Relaxed point defects in Ba3SrCa2Mo2O12 (P-4m2)

Each is one defect in a periodic cell, named by the atoms that it adds and removes. Nearby atoms may have rearranged, and its site needn't be the most stable one. Unless it was free, the lattice is the bulk crystal's, which may come from another functional.

O in place of one Ba atom (Ba11Ca8Mo8O49Sr4, charge -4), relaxed in r2SCAN:
80
Lattice="5.9086 5.9086 -8.354 5.9086 -5.9086 -8.354 -5.9086 5.9086 -8.354" pbc="T T T"
O 4.39 7.051 -22.66
Sr 5.864 5.918 -20.917
O 4.699 4.399 -19.108
O 7.307 4.211 -19.023
Mo 5.905 2.894 -18.867
Ca 2.947 5.866 -18.772
O 7.211 1.515 -18.585
O 4.441 1.697 -18.639
O 0.486 3.218 -16.88
O 5.863 3.184 -16.92
Ba 0.09 5.789 -16.78
Ba 2.914 8.88 -16.803
Ba 2.959 2.938 -16.682
Ba 8.657 3.122 -16.712
Ba 5.86 5.934 -16.689
Ba 5.955 -0.048 -16.634
O 2.791 -0.085 -16.465
O 3.058 5.765 -16.483
O 4.381 1.234 -14.828
O 7.677 1.513 -14.784
Ca -0.052 2.787 -14.791
O 1.795 7.442 -14.804
Mo 2.924 -0.023 -14.591
Mo 8.856 -0.034 -14.581
Ca 5.883 2.909 -14.58
O 1.383 4.712 -14.568
Ca 0.011 8.917 -14.636
O 7.276 -1.186 -14.499
Mo 2.907 5.887 -14.518
O 4.472 7.013 -14.489
O 10.015 -1.544 -14.364
O 4.122 4.388 -14.406
O 1.729 1.438 -14.347
O 1.461 -1.2 -14.192
O 3.398 -0.004 -12.706
O -2.71 5.894 -12.686
O 2.622 5.979 -12.669
O 8.606 0.078 -12.649
Ba 8.826 2.861 -12.578
Ba 3.008 2.892 -12.457
Sr 0.063 5.784 -12.506
Ba 8.68 -2.874 -12.39
O 5.925 -2.65 -12.353
O 5.929 2.538 -12.355
O -0.099 3.141 -12.385
O 0.023 8.418 -12.365
Sr 6.033 -0.196 -12.307
O 4.707 4.355 -10.822
O 1.181 1.429 -10.716
O 7.395 4.154 -10.683
O 7.294 -1.587 -10.508
Ca 2.962 -0.027 -10.479
Mo 0.038 2.977 -10.492
Mo 5.911 2.961 -10.454
O -1.462 1.742 -10.442
O 1.535 4.144 -10.437
Ca -3.018 5.903 -10.38
Mo 5.749 -3.19 -10.324
O 4.516 -1.674 -10.293
O 7.189 1.504 -10.288
O 4.411 1.71 -10.278
O -1.182 4.464 -10.336
Ca 3.278 6.064 -10.284
O 4.644 -4.171 -9.103
O 5.903 3.094 -8.579
O 0.121 2.839 -8.544
Ba 2.984 2.932 -8.271
O 2.733 0.016 -8.165
O 2.863 5.627 -8.071
O 4.14 -1.519 -6.385
O 4.453 1.192 -6.426
O -1.819 4.33 -6.421
Mo 2.999 0.003 -6.219
Ca -0.033 2.945 -6.178
O 1.459 -1.22 -6.076
O 1.74 1.459 -6.112
Sr 0.138 -0.004 -4.164
Ba -2.901 2.986 -4.24
O -1.268 1.482 -3.057
O 1.312 1.549 -2.292

O in place of one Ba atom (Ba11Ca8Mo8O49Sr4, charge -3, atomic moments summing to 0.9 μB), loosely relaxed in r2SCAN:
80
Lattice="5.9086 5.9086 -8.354 5.9086 -5.9086 -8.354 -5.9086 5.9086 -8.354" pbc="T T T"
O 4.385 7.074 -22.701
Sr 5.839 5.935 -20.918
O 4.702 4.403 -19.103
O 7.325 4.194 -18.997
Mo 5.904 2.901 -18.85
Ca 2.946 5.864 -18.773
O 7.207 1.507 -18.58
O 4.432 1.716 -18.61
O 0.398 3.206 -16.859
O 5.885 3.192 -16.906
Ba 0.053 5.845 -16.755
Ba 2.909 8.889 -16.807
Ba 8.708 3.069 -16.72
Ba 5.866 5.928 -16.695
Ba 5.934 -0.037 -16.639
Ba 2.957 2.919 -16.634
O 2.805 -0.082 -16.465
O 3.06 5.762 -16.478
O 4.394 1.228 -14.817
O 7.669 1.515 -14.776
O 1.8 7.448 -14.809
Ca -0.027 2.836 -14.703
Mo 2.925 -0.024 -14.59
Mo 8.855 -0.024 -14.599
Ca 5.883 2.918 -14.571
O 1.368 4.737 -14.57
Ca 0.011 8.924 -14.64
O 7.274 -1.176 -14.512
Mo 2.909 5.892 -14.522
O 10.016 -1.53 -14.393
O 1.743 1.455 -14.365
O 4.105 4.384 -14.406
O 4.483 7.004 -14.444
O 1.451 -1.179 -14.177
O 3.409 -0.004 -12.706
O 8.626 0.062 -12.657
O -2.676 5.91 -12.685
O 2.62 5.988 -12.664
Ba 8.823 2.869 -12.588
Ba 3.01 2.868 -12.459
Sr 0.048 5.791 -12.5
Ba 8.748 -2.903 -12.431
O 5.936 -2.674 -12.36
Sr 6.03 -0.155 -12.371
O 5.924 2.506 -12.351
O -0.108 3.139 -12.374
O 0.016 8.427 -12.355
O 4.709 4.361 -10.852
O 1.172 1.422 -10.714
O 7.392 4.144 -10.687
O 7.299 -1.641 -10.49
Ca 2.961 -0.027 -10.478
Mo 0.026 2.964 -10.481
Mo 5.907 2.956 -10.46
Mo 5.851 -3.098 -10.386
O -1.476 1.738 -10.438
O 1.537 4.128 -10.435
Ca -3.008 5.896 -10.385
O 4.537 -1.674 -10.304
O 7.175 1.476 -10.3
O 4.39 1.729 -10.271
O -1.183 4.454 -10.324
Ca 3.152 5.949 -10.348
O 4.838 -4.255 -9.192
O 5.918 3.078 -8.586
O 0.126 2.829 -8.542
Ba 2.986 2.93 -8.254
O 2.725 -0.023 -8.159
O 2.871 5.67 -8.097
O 4.128 -1.526 -6.382
O 4.444 1.198 -6.434
O -1.827 4.322 -6.409
Mo 2.988 -0.006 -6.213
Ca -0.034 2.945 -6.199
O 1.74 1.464 -6.119
O 1.446 -1.202 -6.033
Ba -2.953 2.999 -4.258
Sr 0.105 0.017 -4.151
O -1.329 1.547 -2.917
O 1.322 1.548 -2.336

O in place of one Ba atom (Ba11Ca8Mo8O49Sr4, charge +1, atomic moments summing to 0.9 μB), loosely relaxed in r2SCAN:
80
Lattice="5.9086 5.9086 -8.354 5.9086 -5.9086 -8.354 -5.9086 5.9086 -8.354" pbc="T T T"
O 4.443 7.092 -22.685
Ba 2.945 2.959 -20.87
Sr 5.852 5.714 -20.879
O 6.117 3.068 -20.787
O 4.624 4.335 -19
O 7.292 1.597 -18.84
Mo 5.863 2.95 -18.83
O 7.274 4.327 -18.722
Ca 2.989 5.833 -18.706
O 5.858 2.878 -16.968
Ba 8.802 2.981 -16.771
O 3.154 -0.044 -16.459
O 9.006 0.136 -16.523
O 3.255 6.151 -16.405
O 2.543 2.95 -15.477
O 1.847 4.07 -15.146
O 1.879 1.851 -14.984
O 7.417 -1.27 -14.813
O 1.349 -0.965 -14.772
Ca 5.846 2.927 -14.672
O 1.453 6.958 -14.699
Ca 0.034 8.857 -14.654
O 10.105 -1.46 -14.599
Mo 3.088 -0.16 -14.616
Mo 8.858 -0.014 -14.6
O 7.604 1.427 -14.618
Ca -0.173 2.927 -14.63
Mo 3.147 6.045 -14.546
O 4.414 4.701 -14.392
O 4.485 1.057 -14.322
O 4.254 7.368 -14.128
O 2.534 0.159 -12.808
O 2.494 5.582 -12.814
O 8.655 -0.144 -12.683
Sr -0.04 6.004 -12.55
Ba 8.865 2.945 -12.548
O 6.021 -2.609 -12.378
Sr 6.114 -0.013 -12.422
Ba 3 2.923 -12.434
O 6.071 3.132 -12.39
O 0.177 3.181 -12.392
Ba 2.921 -2.915 -12.32
O -1.256 7.458 -10.779
O 4.694 1.499 -10.715
O -1.285 1.563 -10.7
O 7.212 -4.3 -10.611
Mo 5.937 -2.933 -10.479
O 4.439 -1.657 -10.468
Ca 2.953 0.03 -10.504
O 7.356 1.639 -10.484
Mo 5.941 2.949 -10.499
Mo 0.01 2.968 -10.499
O 4.518 4.236 -10.494
O -1.369 4.313 -10.481
Ca 2.958 5.896 -10.522
O 1.389 1.66 -10.421
Ca -2.935 6.007 -10.396
O 7.141 -1.511 -10.282
O 7.244 4.363 -10.324
O 1.346 4.312 -10.221
O 5.644 -3.111 -8.593
O 5.819 2.841 -8.585
O -0.198 2.84 -8.54
Ba -2.936 2.98 -8.53
Ba 5.845 5.934 -8.466
Ba 0.086 5.952 -8.453
Ba 0.111 -0.02 -8.442
Ba 5.832 -0.005 -8.415
Ba 2.94 2.984 -8.337
O 3.035 0.174 -8.172
O 1.639 -1.381 -6.458
O 4.371 -1.278 -6.253
Ca 0.015 2.97 -6.257
Mo 2.934 0.012 -6.24
O 1.518 1.313 -6.199
O 4.261 1.374 -6.06
O -1.872 4.253 -6.117
O 2.788 -0.143 -4.339
Sr 0.171 -0.041 -4.103
O -1.299 1.521 -2.451

O in place of one Sr atom (Ba12Ca8Mo8O49Sr3, charge -2), loosely relaxed in r2SCAN:
80
Lattice="5.9086 5.9086 -8.354 5.9086 -5.9086 -8.354 -5.9086 5.9086 -8.354" pbc="T T T"
O 4.908 4.413 -19.842
Mo 5.972 2.907 -18.897
O 7.423 4.087 -18.871
Ca 3.016 5.946 -18.881
O 4.333 1.928 -18.802
O 1.563 4.136 -18.681
O 4.742 4.536 -18.39
O 6.019 2.904 -16.896
Ba 8.845 2.904 -16.774
Ba 5.923 0.003 -16.696
O 8.97 -0.043 -16.568
O 2.88 0.102 -16.583
Ba 3.033 2.974 -16.641
O 3.146 5.95 -16.528
O 1.472 4.714 -14.755
O 1.813 7.468 -14.816
O 1.554 -1.211 -14.654
O 7.336 -1.199 -14.738
O 4.506 1.213 -14.709
O 7.63 1.484 -14.744
Ca 5.932 2.969 -14.655
O 10.006 -1.513 -14.558
Mo 2.94 0.03 -14.611
Mo 8.901 0.006 -14.601
O 10.285 1.245 -14.623
O 1.838 1.552 -14.57
Ca 0.021 2.902 -14.601
Mo 2.929 5.945 -14.629
Ca 0.004 8.928 -14.561
O 4.191 4.458 -14.498
O 4.488 7.091 -14.355
Sr 5.91 0.029 -12.815
O -2.602 5.953 -12.751
O 3.239 0 -12.741
O 8.541 0.049 -12.747
O 2.678 5.93 -12.729
Sr 5.898 5.874 -12.56
Ba 2.955 2.957 -12.497
O 5.92 -2.584 -12.371
O 5.939 2.663 -12.373
O 0.004 3.217 -12.366
Sr 0.08 5.834 -12.351
O 0.249 8.326 -12.421
O 4.756 4.482 -10.734
O 4.417 -4.116 -10.59
O 7.405 4.192 -10.608
Mo 5.921 -2.896 -10.487
Ca 2.895 -0.003 -10.512
O 1.241 1.571 -10.457
O -1.552 1.888 -10.522
Mo 5.92 2.932 -10.484
Mo -0.002 2.954 -10.491
Ca 2.984 5.912 -10.473
Ca -2.936 5.965 -10.495
O 1.5 4.211 -10.396
O -1.158 4.559 -10.382
O 1.176 7.293 -10.351
O 4.696 -1.453 -10.292
O 7.158 1.499 -10.294
O 4.389 1.795 -10.336
O 5.989 -3.129 -8.572
O 5.879 3.162 -8.572
O -0.049 2.887 -8.532
Ba 5.928 0.013 -8.381
Ba -2.936 3.066 -8.438
Ba 2.91 3.004 -8.321
O 2.79 -0.057 -8.192
Ba 0.069 0.088 -8.225
O 4.421 1.262 -6.493
O 4.163 -1.517 -6.425
O -1.703 4.455 -6.397
Mo 3.025 0.003 -6.271
Ca -0.011 2.977 -6.268
O 1.725 1.458 -6.193
O 1.47 -1.163 -6.008
Ba 2.965 -2.957 -4.272
Ba -2.952 2.985 -4.274
Ba 2.881 2.956 -4.207
O 1.14 1.446 -2.42
Ba 0.01 0.013 -0.052

O in place of one Sr atom (Ba12Ca8Mo8O49Sr3, charge +1, atomic moments summing to 0.9 μB), loosely relaxed in r2SCAN:
80
Lattice="5.9086 5.9086 -8.354 5.9086 -5.9086 -8.354 -5.9086 5.9086 -8.354" pbc="T T T"
O 5.445 5.913 -19.684
O 4.781 4.79 -19.26
O 4.761 7.03 -19.278
O 4.341 2.001 -18.784
Mo 6.076 2.768 -18.812
O 7.393 4.078 -18.813
Ca 2.747 5.9 -18.811
O 1.505 4.121 -18.642
O 1.397 7.591 -18.583
O 7.117 1.371 -18.486
O 5.724 3.241 -16.975
O 3.023 0.006 -16.573
Ba 2.944 2.927 -16.632
Ba 5.84 -0.005 -16.525
O 9.104 -0.04 -16.543
O 3.162 5.92 -16.525
O 7.51 1.397 -14.884
O 7.409 -1.306 -14.822
O 1.523 4.613 -14.771
O 1.662 7.33 -14.752
O 4.327 -1.388 -14.65
O 1.652 -1.341 -14.693
O 1.717 1.411 -14.685
Mo 2.929 0.001 -14.601
Mo 8.877 -0.002 -14.614
O 4.396 1.317 -14.646
Ca 0.009 2.862 -14.564
Ca 5.923 2.972 -14.647
Mo 2.95 5.909 -14.601
Ca 0.002 8.954 -14.576
O 10.067 -1.436 -14.479
O 10.15 1.348 -14.499
O 4.245 4.511 -14.43
O 4.39 7.151 -14.362
Sr 0.036 5.901 -12.921
Sr 5.824 -0.037 -12.762
O 3.138 0.002 -12.736
O 8.431 0.029 -12.74
O 2.604 5.898 -12.705
O -2.626 5.986 -12.714
Ba 3.036 2.878 -12.595
Ba 8.806 2.929 -12.591
Sr 5.904 5.894 -12.47
O 5.993 -2.724 -12.394
O 5.991 2.624 -12.374
O 0.213 3.278 -12.303
O 0.149 8.508 -12.317
O 4.577 4.344 -10.763
O 4.465 -4.228 -10.662
O 7.216 4.359 -10.648
Mo 5.911 -2.959 -10.5
Ca 2.901 -0.012 -10.487
Mo 5.902 2.957 -10.495
O -1.531 3.955 -10.481
Ca -2.902 5.917 -10.482
Ca 3.002 5.905 -10.464
O 4.663 -1.515 -10.44
O 4.525 1.645 -10.362
O 1.431 1.754 -10.388
Mo 0.176 3.117 -10.446
O 1.275 4.461 -10.085
O 5.837 -3.111 -8.569
O -0.266 2.675 -8.623
O 5.821 3.183 -8.573
Ba 5.87 -0.007 -8.396
Ba -5.856 5.923 -8.374
Ba 3.061 -2.997 -8.332
Ba -3.001 3.022 -8.328
Ba 3.052 2.974 -8.288
O 2.888 -0.099 -8.153
Ba 0.06 0.009 -8.221
O 4.433 1.289 -6.406
O 4.283 -1.439 -6.3
Ca 0.004 2.926 -6.31
Mo 2.998 -0.003 -6.238
O 1.71 1.413 -6.211
O 1.538 -1.236 -6.015
Ba -2.883 3.004 -4.282
Ba 2.901 2.968 -4.211
O 1.207 1.449 -2.283

O in place of one Ca atom (Ba12Ca7Mo8O49Sr4, charge +2), loosely relaxed in r2SCAN:
80
Lattice="5.9086 5.9086 -8.354 5.9086 -5.9086 -8.354 -5.9086 5.9086 -8.354" pbc="T T T"
O 3.089 5.833 -21.031
Sr 5.75 5.836 -20.88
O 5.761 3.062 -20.718
O 7.295 1.646 -18.984
O 7.197 4.419 -18.92
O 4.627 1.556 -18.79
Mo 5.923 2.978 -18.826
Ca 2.957 5.949 -18.757
O 4.508 4.274 -18.641
O 0.181 2.928 -16.957
O 6.075 2.917 -16.907
Ba 2.906 2.964 -16.778
Ba 5.99 0.128 -16.707
Ba 0.005 0.165 -16.552
O 8.684 0.018 -16.545
O 2.821 0.099 -16.508
O 2.604 5.853 -16.445
O 4.175 7.47 -14.889
O 4.135 4.555 -14.831
O 10.339 -1.254 -14.693
O 9.992 1.419 -14.724
O 4.078 1.554 -14.703
Mo 3.091 -0.029 -14.586
Mo 8.85 0.001 -14.586
Ca 5.884 2.966 -14.61
Mo 3.087 6.097 -14.632
Ca 0.042 8.828 -14.593
O 1.777 -1.506 -14.524
O 7.288 1.148 -14.397
O 1.405 0.896 -14.254
O 1.393 6.846 -14.325
O 0.411 2.957 -14.059
O 1.056 4.13 -14.102
O -0.205 2.772 -12.884
O 3.297 5.862 -12.789
O 3.46 -0.137 -12.74
Ba 8.834 2.965 -12.652
Ba 8.844 -2.915 -12.521
Ba 3.118 2.965 -12.5
Sr -0.194 5.978 -12.45
Ba 2.99 -2.885 -12.404
O 5.727 -2.73 -12.381
Sr 6.047 -0.075 -12.392
O 5.854 3.246 -12.363
O 1.359 1.685 -10.851
O 1.239 4.338 -10.844
O 7.316 -4.229 -10.67
O 4.697 1.527 -10.562
O -1.228 1.611 -10.593
O 7.365 1.734 -10.649
O -1.334 4.215 -10.556
O 4.655 -4.39 -10.493
O 7.179 -1.475 -10.547
Ca 2.979 0.043 -10.484
Ca 2.964 5.904 -10.482
Mo 5.908 -2.936 -10.448
Mo 5.929 2.978 -10.446
O 7.183 4.44 -10.385
Ca -2.944 5.94 -10.423
O 4.448 -1.68 -10.256
Mo 0.075 2.954 -10.349
O 4.464 4.202 -10.289
O 0.243 2.922 -8.58
O 6.032 2.818 -8.529
Ba -3.047 3.131 -8.472
Ba 0.135 -0.127 -8.358
Ba 3.062 -2.943 -8.28
Ba 5.817 -0.105 -8.301
O 2.817 0.233 -8.181
Ba 3.121 3.026 -8.243
O -1.485 4.622 -6.589
O 4.269 -1.23 -6.352
O 1.641 -1.44 -6.345
O 1.739 4.384 -6.255
Mo 2.919 0.022 -6.236
O 4.164 1.48 -6.214
Ca 0.048 2.974 -6.222
O 1.357 1.16 -6.019
O 3.013 -0.068 -4.321
Sr 0.168 0.006 -3.957

O in place of one Mo atom (Ba12Ca8Mo7O49Sr4, charge +2), loosely relaxed in r2SCAN:
80
Lattice="5.9086 5.9086 -8.354 5.9086 -5.9086 -8.354 -5.9086 5.9086 -8.354" pbc="T T T"
O 4.408 7.188 -22.775
Sr 5.685 5.68 -21.008
Ba 8.86 2.931 -20.84
O 6.095 3.028 -20.714
O 4.673 4.426 -18.935
Mo 5.92 2.953 -18.798
Ca 2.956 5.917 -18.797
O 7.145 1.472 -18.743
O 7.372 4.15 -18.558
O 5.644 2.931 -16.902
Ba 2.901 3.015 -16.768
Ba 5.993 0.056 -16.658
Ba 0.015 5.882 -16.707
Ba 5.928 5.851 -16.658
Ba 2.838 8.801 -16.745
O 3.25 -0.066 -16.542
O 9.006 0.06 -16.458
O 3.077 5.925 -16.526
O 1.616 -1.32 -14.776
O 1.69 1.379 -14.76
Mo 2.963 0.012 -14.736
O 7.571 1.45 -14.691
O 1.617 4.55 -14.714
O 1.591 7.27 -14.682
Mo 8.854 0.025 -14.561
Ca -0.001 2.947 -14.584
Ca 5.869 2.956 -14.628
Mo 2.952 5.926 -14.581
O 4.303 7.298 -14.553
Ca 0.008 8.87 -14.62
O 10.147 -1.415 -14.497
O 7.434 -1.221 -14.485
O 4.349 4.639 -14.453
O -1.542 7.184 -14.378
O 4.308 1.305 -14.349
O 4.253 -1.288 -14.199
O 8.774 0.083 -12.65
O 2.712 5.904 -12.676
O 2.54 -0.029 -12.579
Ba 8.742 2.966 -12.622
Sr 0.01 6.133 -12.61
Ba 8.824 -2.962 -12.514
Sr 5.974 0.054 -12.529
Ba 3.027 3.018 -12.538
O 6.005 2.893 -12.366
O -0.162 3.329 -12.262
O 1.663 0.955 -11.849
O -0.527 3.077 -10.912
O -1.259 1.774 -10.81
O 4.706 -1.523 -10.705
O -1.384 7.533 -10.661
O 4.621 4.384 -10.578
O 4.477 -4.278 -10.479
Mo 5.905 -2.991 -10.476
O 4.492 1.666 -10.493
Mo 5.9 2.957 -10.469
O -1.457 4.123 -10.549
Ca -2.957 5.905 -10.481
O 7.343 -1.686 -10.43
Ca 3.025 -0.071 -10.387
O 7.217 1.541 -10.386
O 7.298 4.265 -10.369
Ca 2.879 5.822 -10.376
O 7.228 -4.383 -10.258
O 1.339 4.096 -9.634
O 0.527 3.326 -8.613
O 5.763 -2.904 -8.538
O 5.87 2.957 -8.537
Ba 5.845 5.915 -8.395
Ba 2.991 -2.99 -8.311
O 3.036 0.098 -8.159
Ba 3.106 2.925 -8.187
O 1.535 -1.316 -6.392
O 1.625 1.407 -6.343
Ca 0.01 3.02 -6.296
O 4.24 -1.383 -6.214
Mo 2.929 -0.002 -6.229
O 2.673 -0.041 -4.344
Sr 0.015 0.062 -4.191
O 0.151 2.703 -4.006

O in place of one Mo atom (Ba12Ca8Mo7O49Sr4, charge +1, atomic moments summing to 0.9 μB), loosely relaxed in r2SCAN:
80
Lattice="5.9086 5.9086 -8.354 5.9086 -5.9086 -8.354 -5.9086 5.9086 -8.354" pbc="T T T"
O 4.397 7.161 -22.781
Sr 5.668 5.653 -21.018
Ba 2.95 2.945 -20.851
Ba 8.828 2.957 -20.814
O 6.093 3.021 -20.725
O 4.664 4.407 -18.938
O 7.185 1.509 -18.758
Mo 5.926 2.954 -18.773
Ca 2.955 5.932 -18.793
O 1.475 4.229 -18.707
O 1.484 10.096 -18.606
O 1.325 1.528 -18.493
O 7.357 4.181 -18.547
O 5.648 2.863 -16.91
Ba 8.868 2.93 -16.653
Ba 2.92 3.023 -16.721
Ba 0.006 5.906 -16.696
O 3.344 -0.061 -16.519
O 9.004 0.037 -16.485
O 3.18 5.946 -16.525
O 1.664 1.347 -14.788
O 1.625 7.298 -14.807
Mo 2.979 0.018 -14.727
O 7.56 1.432 -14.709
O 1.607 4.561 -14.732
O 7.425 -1.258 -14.603
Mo 8.826 0.013 -14.581
Ca -0.004 2.936 -14.582
Ca 5.85 2.949 -14.628
Mo 2.945 5.938 -14.586
Ca -0.001 8.857 -14.646
O 10.125 -1.436 -14.496
O 4.305 4.605 -14.415
O 4.321 7.262 -14.404
O 4.266 1.331 -14.288
O -1.508 7.129 -14.347
O 4.251 -1.266 -14.123
O 8.707 0.038 -12.668
O 2.633 5.973 -12.702
O 2.492 -0.051 -12.569
Ba 8.747 2.977 -12.629
Sr 5.9 0.181 -12.497
Sr 0.043 6.104 -12.472
O 6.09 2.874 -12.364
Ba 2.924 3.107 -12.445
O -0.143 3.371 -12.312
O 1.631 0.946 -11.848
O -0.488 3.06 -10.963
O -1.254 1.757 -10.946
O 4.766 -1.449 -10.714
O 4.785 4.515 -10.726
O -1.36 7.494 -10.682
O 4.464 1.713 -10.575
O -1.394 4.124 -10.564
Ca -2.968 5.905 -10.454
O 4.447 -4.149 -10.419
Mo 5.932 -2.956 -10.425
Ca 3.032 -0.047 -10.39
Mo 5.91 2.99 -10.448
Ca 3.005 5.916 -10.442
O 7.19 1.531 -10.313
O 1.625 4.203 -10.167
O 5.644 2.997 -8.563
O 5.747 -2.856 -8.497
Ba 0.173 5.711 -8.479
Ba -2.863 2.892 -8.376
O -0.002 2.879 -8.36
Ba 5.854 5.898 -8.357
Ba 0.032 0.097 -8.315
Ba 2.865 2.984 -8.256
O 3.028 0.147 -8.156
O -4.265 4.567 -6.465
O 1.485 -1.275 -6.395
O 4.175 -1.44 -6.255
Mo 2.942 0.007 -6.222
O 1.662 1.426 -6.249
Ca -0.027 3.007 -6.132
O 2.696 -0.1 -4.323
Sr 0.054 -0.004 -4.318
O 0.231 2.647 -3.914

O in place of one Mo atom (Ba12Ca8Mo7O49Sr4, charge +3, atomic moments summing to 0.8 μB), loosely relaxed in r2SCAN:
80
Lattice="5.9086 5.9086 -8.354 5.9086 -5.9086 -8.354 -5.9086 5.9086 -8.354" pbc="T T T"
Sr 5.648 5.689 -21.003
O 6.073 3.107 -20.734
O 4.542 4.292 -18.903
O 7.296 1.6 -18.792
Mo 5.907 2.929 -18.844
Ca 2.96 5.922 -18.801
O 7.263 4.242 -18.576
O 1.43 1.663 -18.541
O 5.654 2.797 -16.945
Ba 6.011 0.068 -16.787
Ba 11.781 0.031 -16.727
Ba 8.888 2.905 -16.733
Ba 2.901 3.021 -16.698
Ba 5.828 5.676 -16.666
Ba 0.038 5.907 -16.739
Ba 2.765 8.782 -16.709
O 8.959 0.036 -16.522
O 2.987 5.888 -16.512
Mo 2.965 0.025 -14.778
O 1.569 1.26 -14.81
O 1.714 -1.41 -14.697
O 7.488 -1.319 -14.67
O 7.497 1.378 -14.701
O 10.22 -1.318 -14.561
Mo 8.818 0.018 -14.6
O 4.195 1.445 -14.61
Ca 5.879 2.963 -14.649
Mo 2.948 5.964 -14.58
O 1.4 7.102 -14.612
O 4.079 7.486 -14.625
Ca -0.014 8.86 -14.618
O 10.212 1.373 -14.479
Ca 0.03 2.924 -14.526
O 1.719 4.465 -14.526
O 4.451 4.765 -14.472
O -1.476 4.703 -14.308
O 4.324 -1.111 -14.092
O 8.753 0.018 -12.689
O 2.926 6.035 -12.674
O 2.698 0.16 -12.592
Ba 8.693 2.891 -12.611
Ba 2.927 -2.868 -12.482
Ba 8.814 -2.939 -12.534
Ba 3.069 3.058 -12.538
Sr 0.276 6.006 -12.492
Sr 5.88 0.11 -12.408
O 5.93 2.784 -12.388
O -0.405 3.374 -12.157
O 1.657 1.004 -11.924
O -0.51 2.98 -10.785
O -1.228 7.362 -10.776
O -1.215 1.68 -10.719
O 4.593 -1.569 -10.617
O 4.625 4.362 -10.576
Ca -2.965 5.922 -10.571
O 7.252 -1.545 -10.451
Mo 5.913 2.97 -10.484
O 7.284 4.297 -10.526
O 4.623 -4.314 -10.418
Mo 5.941 -2.927 -10.426
Ca 2.94 -0.012 -10.352
O 4.535 1.628 -10.426
O 7.274 1.589 -10.415
O 1.467 4.4 -10.41
Ca 3.032 5.97 -10.435
O -1.35 3.972 -10.132
O 5.921 3 -8.557
O 5.781 -2.818 -8.484
Ba 3.122 3.081 -8.31
O -2.688 5.723 -8.238
O 3.09 0.019 -8.104
O 0.869 2.023 -7.861
O 1.31 1.398 -6.557
O 1.717 -1.437 -6.394
Mo 3.052 -0.063 -6.241
O 4.135 1.471 -6.136
Ca -0.126 3.094 -6.144
O 2.419 0.235 -4.48
Sr -0.101 0.109 -4.168
O 0.143 2.736 -3.958

Ba in place of one O atom (Ba13Ca8Mo8O47Sr4, charge +4), loosely relaxed in r2SCAN:
80
Lattice="5.9086 5.9086 -8.354 5.9086 -5.9086 -8.354 -5.9086 5.9086 -8.354" pbc="T T T"
O 4.373 7.098 -22.885
Sr 5.291 5.304 -21.177
O 5.713 2.89 -20.768
O 7.269 4.462 -19.052
Mo 5.886 2.979 -18.843
O 4.628 4.424 -18.838
Ca 2.911 5.926 -18.82
O 1.531 9.934 -18.805
O 1.555 4.059 -18.732
O 4.477 1.74 -18.642
O 6.129 3.055 -16.954
O 0.319 2.579 -16.852
Ba 8.921 2.871 -16.725
Ba 2.964 3.008 -16.665
O 8.8 0.023 -16.562
Ba 5.895 0.249 -16.584
Ba 0.112 5.885 -16.605
Ba 5.858 5.853 -16.638
Ba 2.808 8.895 -16.593
O 2.907 6.087 -16.543
O 2.664 0.212 -16.418
O 4.321 4.609 -14.767
Mo 8.765 0.005 -14.671
O 4.334 1.369 -14.656
Ca 5.953 3.025 -14.665
Ca -0.038 8.84 -14.684
O 7.311 -1.187 -14.647
Mo 2.96 0.008 -14.563
O 7.573 1.468 -14.626
Ca 0.017 2.923 -14.569
O 1.583 4.667 -14.575
Mo 2.965 6.012 -14.637
O 4.357 7.295 -14.623
O 1.635 7.358 -14.502
O 1.489 -1.228 -14.433
O 1.676 1.423 -14.038
O 8.78 -0.09 -12.725
Ba 3.349 3.306 -12.736
O -2.59 5.828 -12.678
O 3.124 5.929 -12.731
Sr -0.026 6.103 -12.738
O 3.374 -0.179 -12.632
Sr 5.969 0.065 -12.624
Ba 8.805 2.956 -12.639
Ba 2.963 -2.946 -12.51
O 5.928 2.843 -12.408
O 5.764 -2.69 -12.294
O -0.226 3.391 -12.225
Ba 1.458 1.156 -11.604
O -1.138 1.654 -10.569
O 4.76 4.449 -10.571
O 1.273 7.49 -10.626
O 6.929 1.298 -10.543
O 4.195 1.824 -10.489
Mo 5.897 2.911 -10.495
O 1.535 3.903 -10.476
Ca 2.933 5.883 -10.486
O 4.474 -4.248 -10.422
Mo 5.994 -3.056 -10.422
Ca -3.036 5.944 -10.437
Mo -0.225 3.29 -10.335
Ca 3.381 -0.272 -10.248
O 4.811 -1.673 -9.925
O -1.367 4.55 -9.903
O 0.226 2.686 -8.625
O 5.912 2.872 -8.583
Ba 5.834 5.865 -8.401
Ba 3.001 2.922 -8.277
O 2.707 0.105 -8.151
O 4.184 -1.484 -6.479
O -1.699 4.545 -6.522
O 4.418 1.22 -6.342
Ca -0.001 2.988 -6.257
O 4.123 4.409 -6.339
Mo 2.961 -0.023 -6.222
O 1.518 -1.233 -6.012
O 1.666 1.401 -6.015
Sr -0.056 0.105 -4.265
Ba 2.865 2.868 -4.141
O 1.176 1.349 -2.473
